Relaxed surfaces of TaTi5C5 (Cm)

Miller indices refer to the conventional cell with roughly a = 5.3 Å, b = 9.2 Å, c = 5.3 Å, beta = 109.5°. A slab's termination, or an adsorbate's site, needn't be the most stable one. Unless it was free, the lattice is the bulk crystal's, which may come from another functional.

A (131) slab (25 C, 5 Ta and 25 Ti atoms), relaxed in r2SCAN with the first 11 atoms held:
55
Lattice="6.8801 0 0 2.7411 8.2803 0 0 0 23.8027" pbc="T T F"
Ti 2.723 1.358 11.804
C 4.825 0.69 11.898
C 0.696 2.072 11.911
Ti 5.468 2.637 11.899
C 3.448 3.451 11.889
Ti 1.459 4.08 11.925
Ti 4.045 5.584 11.861
C 2.075 6.209 11.895
Ta 6.916 7.003 11.897
C 4.804 7.597 11.897
Ti 0.056 0.021 11.998
C 4.801 0.709 7.494
C 0.693 2.075 7.491
C 6.156 4.813 7.515
C 2.056 6.198 7.462
C 4.772 7.596 7.541
Ti 2.68 1.246 7.646
Ti 5.592 2.671 7.641
Ti 8.123 4.198 7.603
Ti 9.564 8.278 7.554
Ta 4.122 5.653 7.658
Ti 6.912 6.926 7.654
Ti 4.745 0.73 9.701
C 2.747 1.367 9.708
Ta 7.585 2.157 9.746
C 5.491 2.756 9.706
C 8.236 4.144 9.712
Ti 6.164 4.818 9.662
C 4.109 5.54 9.702
Ti 8.867 6.103 9.748
C 6.889 6.905 9.712
Ti 3.48 3.457 9.814
Ti 4.9 7.543 9.771
Ti 7.492 2.135 14.015
Ti 8.914 6.19 13.987
Ti 4.803 7.47 14.04
C 0.044 0.018 14.087
Ti 4.89 0.663 14.082
C 5.526 2.761 14.065
Ta 3.509 3.531 14.054
C 1.389 4.139 14.091
C 4.154 5.517 14.079
C 6.883 6.918 14.101
Ti 6.243 4.837 14.152
Ta 0.096 0.121 16.134
Ti 5.491 2.742 16.144
Ti 1.381 3.998 16.147
Ti 6.792 6.979 16.148
Ti 2.836 1.4 16.237
Ti 4.27 5.462 16.191
C 4.854 0.67 16.324
C 0.737 2.063 16.256
C 3.445 3.472 16.318
C 6.228 4.85 16.264
C 4.822 7.59 16.31

A (10-1) slab (25 C, 5 Ta and 25 Ti atoms), relaxed in r2SCAN with the first 11 atoms held:
55
Lattice="6.1449 0 0 0 9.2566 0 0 0 23.8601" pbc="T T F"
Ti 0.027 0 11.811
C 1.554 1.547 11.943
C 4.644 1.552 11.943
Ti 3.052 3 11.908
C 1.562 4.628 11.941
Ti 3.052 6.257 11.908
C 1.554 7.709 11.943
C 4.644 7.704 11.943
Ta 3.098 0 12.049
Ti 0.072 2.988 11.975
Ti 0.072 6.268 11.975
C 1.563 1.569 7.518
C 4.638 4.628 7.544
C 1.563 7.687 7.518
Ti 3.072 0 7.594
C 4.616 1.542 7.559
C 4.616 7.714 7.559
Ta 0.031 0 7.722
Ti 3.155 2.964 7.688
Ti 6.086 2.994 7.652
Ti 3.155 6.292 7.688
Ti 6.086 6.263 7.652
Ti 4.629 4.628 9.638
C 3.099 3.068 9.745
C 3.099 6.189 9.745
C 0.023 0 9.761
Ti 1.516 1.606 9.759
Ti 4.678 1.625 9.82
C 0.011 3.078 9.753
C 0.011 6.178 9.753
Ti 4.678 7.632 9.82
Ti 1.516 7.651 9.759
Ta 1.558 4.628 9.858
Ti 1.568 4.628 14.005
C 3.101 0 14.115
Ti 1.613 1.608 14.13
Ti 4.591 1.612 14.066
C 0.04 3.071 14.135
C 3.097 3.08 14.131
C 0.04 6.185 14.135
C 3.097 6.177 14.131
Ti 1.613 7.649 14.13
Ti 4.591 7.645 14.066
Ta 4.637 4.628 14.221
Ta 0.06 0 16.188
Ti 3.099 0 16.165
Ti 3.171 2.969 16.229
Ti 6.118 2.959 16.193
Ti 3.171 6.288 16.229
Ti 6.118 6.298 16.193
C 4.647 1.537 16.328
C 4.63 4.628 16.319
C 4.647 7.72 16.328
C 1.567 1.566 16.369
C 1.567 7.691 16.369
